Relaxed structures from a DFT study of a vacancy of O at the 180° domain wall on (010) in polar orthorhombic (Pca21) Hf0.5Zr0.5O2

They can include metastable forms and reference structures, such as a clean host or a free molecule. Learned potentials proposed many of the starting structures, and made any amorphous part.

The defect with the wall at one place (Hf36O143Zr36, charge +1, net moment 1 μB), relaxed in r2SCAN+rVV10:
215
Lattice="5.0629 5.2509 0 -5.0629 5.2509 0 -0.0001 0.0004 45.5355" pbc="T T T"
O -1.301 4.095 0.019
O 3.762 4.095 0.019
O -3.85 6.317 0.023
O 1.213 6.317 0.023
Hf 0.003 2.552 1.213
Zr -2.487 5.341 1.238
Zr 2.576 5.341 1.238
Hf 0.004 7.803 1.213
O 1.73 1.951 2.243
O 1.73 7.202 2.244
O -0.797 6.057 2.283
O 4.266 6.057 2.283
O -0.872 3.463 2.805
O -0.872 8.714 2.805
O -3.405 4.542 2.855
O 1.658 4.542 2.855
Zr -2.59 2.794 3.887
Zr 2.473 2.794 3.887
Hf -0.061 5.128 3.905
Hf -0.061 10.379 3.905
O -1.304 1.45 4.907
O -3.851 6.476 4.904
O 1.212 6.476 4.904
O -1.304 6.702 4.907
O 1.219 3.858 5.265
O -1.296 4.067 5.264
O 3.767 4.067 5.264
O 1.219 9.109 5.265
Hf -0.046 2.489 6.251
Zr -2.576 5.432 6.257
Zr 2.487 5.432 6.257
Hf -0.046 7.74 6.251
O 1.772 1.973 7.245
O 1.772 7.224 7.245
O -0.749 5.997 7.271
O 4.315 5.997 7.271
O -0.749 3.368 7.951
O -3.29 4.601 7.978
O 1.773 4.601 7.978
O -0.749 8.619 7.951
Zr -2.583 2.812 8.937
Zr 2.48 2.812 8.938
Hf -0.052 5.107 8.945
Hf -0.053 10.358 8.946
O 1.204 1.248 9.935
O -1.313 1.423 9.937
O 1.203 6.499 9.935
O -1.313 6.674 9.938
O 1.216 3.871 10.331
O -1.3 4.051 10.329
O 3.763 4.051 10.33
O 1.216 9.122 10.331
Hf -0.054 2.481 11.281
Zr -2.583 5.436 11.287
Zr 2.479 5.436 11.287
Hf -0.053 7.732 11.282
O 1.772 1.972 12.283
O -0.746 5.994 12.311
O 4.318 5.993 12.309
O 1.777 7.226 12.281
O -0.731 3.357 13.001
O -3.273 4.607 13.029
O 1.789 4.607 13.028
O -0.731 8.61 13.002
Zr -2.575 2.812 13.971
Zr 2.486 2.812 13.968
Hf -0.046 5.103 13.979
Hf -0.042 10.357 13.978
O -1.309 1.421 14.981
O -3.853 6.498 14.987
O 1.205 6.499 14.973
O -1.314 6.674 14.981
O 1.228 3.864 15.378
O -1.291 4.052 15.371
O 3.773 4.052 15.369
O 1.227 9.121 15.378
Hf -0.049 2.477 16.322
Zr -2.578 5.432 16.324
Zr 2.488 5.43 16.316
Hf -0.054 7.737 16.309
O -0.745 6.004 17.35
O 1.76 7.215 17.318
O 1.754 1.953 17.37
O 4.313 5.994 17.362
O -0.736 3.366 18.027
O -0.719 8.623 18.041
O -3.26 4.62 18.081
O 1.799 4.599 18.062
Zr -2.58 2.792 18.983
Zr 2.519 2.81 19.021
Hf -0.016 5.109 18.99
Hf -0.019 10.364 19.03
O -1.3 1.436 20.002
O 1.225 6.463 20.033
O -1.289 6.672 20.021
O -3.838 6.485 20.183
O 1.245 3.826 20.417
O -1.271 4.048 20.38
O 3.792 4.072 20.402
O 1.244 9.076 20.392
Hf -0.11 2.514 21.333
Zr -2.522 5.355 21.359
Zr 2.498 5.424 21.385
Hf -0.042 7.735 21.38
O -0.737 0.792 22.394
O -0.813 6.041 22.432
O 1.76 7.201 22.392
O -0.774 3.402 23.031
O 1.737 4.5 23.039
O -0.768 8.654 23.045
O -3.303 4.654 23.064
Zr -2.567 2.814 24.086
Hf -0.035 5.126 24.091
Hf -0.035 10.398 24.075
Zr 2.533 2.843 24.153
O -3.805 6.524 25.009
O -1.274 1.47 25.069
O 1.249 6.479 25.062
O -1.259 6.718 25.091
O 1.224 3.874 25.44
O -1.296 4.099 25.413
O 3.755 4.091 25.411
O 1.213 9.123 25.413
Hf -0.055 2.525 26.451
Zr -2.578 5.436 26.465
Zr 2.484 5.437 26.482
Hf -0.034 7.768 26.462
O 1.688 1.943 27.447
O -0.844 6.084 27.519
O 4.232 6.082 27.502
O 1.692 7.192 27.469
O -0.817 8.694 28.044
O -0.813 3.44 28.05
O -3.349 4.589 28.08
O 1.716 4.592 28.097
Zr -2.508 2.736 29.135
Zr 2.549 2.73 29.124
Hf -0.017 10.436 29.145
Hf -0.018 5.188 29.152
O -1.276 1.489 30.284
O 1.165 3.697 30.314
O 3.712 4.189 30.346
O -3.83 6.4 30.312
O 1.23 6.403 30.323
O -1.279 6.742 30.287
O 1.164 8.954 30.311
O -1.351 4.192 30.35
Hf -0.12 2.689 31.568
Zr -2.703 5.162 31.601
Zr 2.363 5.156 31.599
Hf -0.119 7.939 31.566
O -1.832 3.305 32.575
O 0.698 4.416 32.622
O -1.83 8.556 32.576
O 0.697 9.667 32.621
O 0.822 1.74 33.09
O 3.351 5.979 33.149
O 0.816 6.995 33.096
O -1.713 5.977 33.151
Zr -2.568 7.7 34.234
Zr 2.493 7.7 34.233
Hf -0.037 0.108 34.254
Hf -0.036 5.36 34.255
O 1.192 3.777 35.231
O -1.325 4.026 35.228
O 3.738 4.026 35.228
O 1.192 9.028 35.231
O -1.307 1.387 35.577
O -3.855 6.419 35.574
O 1.208 6.419 35.576
O -1.307 6.638 35.578
Hf -0.055 2.747 36.603
Zr -2.588 5.059 36.611
Zr 2.475 5.059 36.612
Hf -0.054 7.998 36.604
O -1.861 3.27 37.576
O 0.661 4.487 37.603
O -1.861 8.521 37.576
O 0.661 9.738 37.603
O 0.673 1.854 38.26
O -1.848 5.901 38.287
O 3.215 5.901 38.287
O 0.673 7.106 38.26
Hf -0.046 0.121 39.294
Hf -0.047 5.372 39.294
Zr -2.579 7.686 39.288
Zr 2.484 7.686 39.288
O 1.201 3.793 40.283
O -1.314 4.01 40.282
O 3.749 4.01 40.282
O 1.201 9.044 40.283
O -1.305 1.391 40.637
O -3.852 6.411 40.635
O 1.211 6.411 40.635
O -1.305 6.641 40.638
Hf -0.032 2.734 41.642
Hf -0.032 7.985 41.642
Zr -2.566 5.071 41.661
Zr 2.496 5.071 41.661
O -1.75 3.323 42.692
O 0.78 4.4 42.741
O -1.75 8.574 42.692
O 0.78 9.651 42.742
O 0.709 1.806 43.26
O -1.818 5.915 43.3
O 3.245 5.915 43.3
O 0.709 7.056 43.261
Zr 2.397 2.523 44.309
Hf -0.094 5.312 44.334
Hf 4.969 5.312 44.334
Zr 2.397 7.774 44.309
O -1.303 1.547 45.522
O 1.208 3.769 45.526
O -1.302 6.798 45.522
O 1.208 9.02 45.526
